Relaxed structures from a DFT study of the reaction O-H* + Ti(NMe2)4 → O-Ti(NMe2)3* + HNMe2 (first ligand exchange) on amorphous InGaZnO4 with 6.9 OH per nm²

They can include metastable forms and reference structures, such as a clean host or a free molecule. Learned potentials proposed many of the starting structures, and made any amorphous part.

A slab (C6Ga12H31In12N3O55TiZn12), relaxed in r2SCAN+rVV10 with the first 49 atoms held:
132
Lattice="10.829 0 0 0.3179 10.7511 0 0 0 30" pbc="T T F"
H 6.159 1.301 6.038
H 9.985 6.903 6
O 6.706 1.677 6.732
H 1.832 8.44 6.737
O 10.09 6.826 6.95
O 8.868 9.608 7.05
H 6.772 5.285 7.134
O 2.513 8.651 7.381
H 3.297 10.146 7.561
Zn 3.717 7.121 7.902
Zn 6.086 3.032 8.03
O 6.423 4.947 7.963
O 2.601 5.678 8.016
In 7.698 0.346 8.124
Zn 0.766 6.134 8.088
Ga 9.493 8.29 8.071
O 3.888 10.652 8.162
O 5.386 7.717 8.442
O 4.489 2.702 9.114
O 0.259 7.92 9.051
O 1.716 3.176 9.243
Zn 1.709 9.127 9.236
Ga 4.83 9.322 9.173
O 7.258 2.042 9.269
In 2.622 1.39 9.402
H 9.552 5.044 9.396
O 10.501 5.272 9.447
O 8.415 7.617 9.45
O 6.345 10.305 9.376
In 3.377 4.463 9.578
In 6.727 6.307 9.645
O 9.246 10.39 9.787
O 0.994 0.127 9.881
O 3.435 8.628 10.243
In 5.629 1.426 10.6
O 8.09 4.944 10.619
O 4.987 5.459 10.582
Ga 10.218 0.599 10.681
O 9.913 2.411 10.734
Zn 8.079 2.971 10.749
In 10.23 7.105 10.838
In 7.68 9.351 10.783
In 0.573 3.853 10.89
O 3.678 0.929 11.12
O 2.184 5.177 11.183
Zn 4.381 7.154 11.381
O 6.286 7.765 11.385
O 6.467 2.804 11.964
Zn 2.419 8.978 11.968
O 0.554 8.515 11.882
O 6.563 0.062 11.975
O 1.536 2.337 12.109
O 10.394 5.543 12.204
Zn 5.672 4.562 12.283
Ga 8.676 4.985 12.429
O 9.968 0.335 12.53
O 8.753 8.319 12.486
Ga 2.89 1.198 12.881
O 3.317 7.331 12.906
Ga 7.09 7.548 13.058
Ga 10.283 9.332 13.112
O 8.915 3.311 13.184
O 7.18 5.722 13.211
In 2.332 5.435 13.26
O 3.033 10.119 13.328
In 10.756 2.171 13.444
In 6.515 1.23 13.611
O 4.296 4.641 13.682
O 4.437 1.685 13.897
O 5.995 8.388 14.244
Zn 4.079 8.634 14.176
O 0.964 4.069 14.442
O 1.616 1.352 14.495
O 1.223 6.636 14.668
Ga 4.761 3.273 14.801
O 10.743 9.562 14.884
O 6.617 2.877 15.014
Ga 8.396 3.374 14.979
O 7.751 10.705 15.023
H 1.727 7.295 15.187
Zn 1.843 10.312 15.242
O 9.706 2.112 15.431
H 5.908 5.934 15.368
O 9.067 5.008 15.504
Ga 10.985 5.365 15.594
Ga 6.917 9.188 15.646
Zn 9.211 0.299 15.726
O 2.878 8.707 15.739
O 8.216 7.903 15.929
In 1.456 2.629 16.121
O 6.209 5.627 16.233
O 3.597 3.249 16.281
Zn 10.116 8.382 16.349
Ga 7.944 6.166 16.482
H 3.408 8.814 16.54
H 3.729 4.02 16.845
O 1.392 0.722 17.032
O 10.572 6.668 16.973
O 5.686 9.453 16.956
O 0.652 4.262 17.14
H 5.566 10.39 17.14
O 9.894 10.074 17.402
H 0.647 0.498 17.605
H 9.924 2.421 18.044
H 9.183 10.08 18.048
H 7.601 3.835 18.234
Ti 10.563 5.325 18.42
N 8.384 5.795 18.354
H 6.431 5.056 18.747
C 7.476 4.739 18.834
H 8.826 7.807 18.829
H 1.896 8.038 19
C 9.922 2.47 19.135
H 7.143 7.351 19.135
H 10.973 8.227 19.087
C 8.182 6.998 19.181
H 10.648 1.731 19.513
H 8.929 2.14 19.483
N 10.238 3.801 19.6
N 0.842 6.308 19.612
C 0.997 7.747 19.564
H 2.915 5.944 19.788
H 7.69 4.49 19.876
H 8.428 6.79 20.229
H 1.862 4.592 20.258
C 1.966 5.677 20.276
H 1.094 8.16 20.579
C 10.134 3.87 21.041
H 2.037 6.002 21.324
H 9.124 3.601 21.392
H 10.362 4.875 21.397
H 10.828 3.166 21.525

A slab (C6Ga12H31In12N3O55TiZn12), relaxed in r2SCAN+rVV10 with the first 49 atoms held:
132
Lattice="10.829 0 0 0.3179 10.7511 0 0 0 30" pbc="T T F"
H 6.159 1.301 6.038
H 9.985 6.903 6
O 6.706 1.677 6.732
H 1.831 8.44 6.737
O 10.09 6.826 6.95
O 8.868 9.608 7.05
H 6.772 5.285 7.134
O 2.513 8.651 7.381
H 3.297 10.146 7.561
Zn 3.717 7.121 7.902
Zn 6.086 3.032 8.03
O 6.423 4.947 7.963
O 2.601 5.678 8.016
In 7.698 0.346 8.124
Zn 0.766 6.134 8.088
Ga 9.493 8.29 8.071
O 3.888 10.652 8.162
O 5.386 7.717 8.442
O 4.489 2.702 9.114
O 0.259 7.92 9.051
O 1.716 3.176 9.243
Zn 1.709 9.127 9.236
Ga 4.83 9.322 9.173
O 7.258 2.042 9.269
In 2.622 1.39 9.402
H 9.552 5.044 9.396
O 10.501 5.272 9.447
O 6.345 10.305 9.376
O 8.415 7.617 9.45
In 3.377 4.463 9.578
In 6.727 6.307 9.645
O 9.246 10.389 9.787
O 0.994 0.127 9.881
O 3.435 8.629 10.243
In 5.629 1.426 10.6
O 8.09 4.944 10.619
O 4.987 5.459 10.582
Ga 10.218 0.599 10.681
O 9.913 2.411 10.734
Zn 8.079 2.971 10.749
In 10.23 7.105 10.838
In 7.68 9.351 10.783
In 0.573 3.853 10.89
O 3.678 0.929 11.12
O 2.184 5.177 11.183
Zn 4.381 7.154 11.381
O 6.287 7.765 11.385
O 6.467 2.804 11.964
Zn 2.419 8.977 11.968
O 0.554 8.515 11.882
O 6.563 0.062 11.975
O 1.536 2.338 12.108
O 10.394 5.543 12.204
Zn 5.671 4.562 12.284
Ga 8.676 4.985 12.43
O 9.967 0.334 12.529
O 8.753 8.318 12.485
Ga 2.889 1.198 12.881
O 3.317 7.33 12.906
Ga 7.09 7.547 13.057
Ga 10.282 9.331 13.113
O 8.914 3.309 13.183
O 7.179 5.722 13.21
In 2.333 5.435 13.261
O 3.034 10.118 13.328
In 10.755 2.171 13.443
In 6.514 1.23 13.611
O 4.296 4.64 13.683
O 4.437 1.685 13.898
O 5.995 8.387 14.244
Zn 4.079 8.634 14.177
O 0.962 4.069 14.442
O 1.614 1.351 14.494
O 1.223 6.636 14.668
Ga 4.759 3.273 14.802
O 10.74 9.562 14.885
O 6.617 2.876 15.015
Ga 8.395 3.374 14.978
O 7.75 10.704 15.023
H 1.727 7.295 15.187
Zn 1.842 10.312 15.242
O 9.706 2.113 15.432
H 5.909 5.933 15.364
O 9.066 5.01 15.499
Ga 10.984 5.367 15.594
Ga 6.914 9.188 15.648
Zn 9.21 0.299 15.726
O 2.877 8.706 15.738
O 8.213 7.906 15.939
In 1.451 2.627 16.121
O 6.209 5.627 16.229
O 3.594 3.248 16.28
Zn 10.115 8.384 16.355
Ga 7.944 6.165 16.482
H 3.409 8.815 16.537
H 3.725 4.02 16.844
O 5.673 9.457 16.946
O 1.39 0.72 17.031
O 10.569 6.668 16.972
O 0.651 4.262 17.139
H 5.557 10.393 17.134
O 9.899 10.079 17.403
H 0.641 0.494 17.598
H 9.928 2.42 18.05
H 9.192 10.087 18.055
H 7.615 3.815 18.214
Ti 10.563 5.323 18.42
N 8.382 5.781 18.351
H 6.434 5.023 18.735
C 7.481 4.713 18.821
H 8.803 7.794 18.839
H 1.858 8.06 18.989
C 9.933 2.468 19.142
H 7.128 7.316 19.15
H 10.935 8.225 19.117
C 8.171 6.975 19.188
H 10.663 1.731 19.514
H 8.942 2.135 19.496
N 10.248 3.8 19.605
N 0.84 6.311 19.61
C 0.976 7.752 19.571
H 2.92 5.971 19.755
H 7.696 4.457 19.861
H 1.889 4.602 20.227
H 8.424 6.762 20.234
C 1.98 5.688 20.253
H 1.089 8.157 20.586
C 10.154 3.868 21.047
H 2.061 6.003 21.303
H 9.146 3.6 21.405
H 10.386 4.872 21.402
H 10.85 3.161 21.525
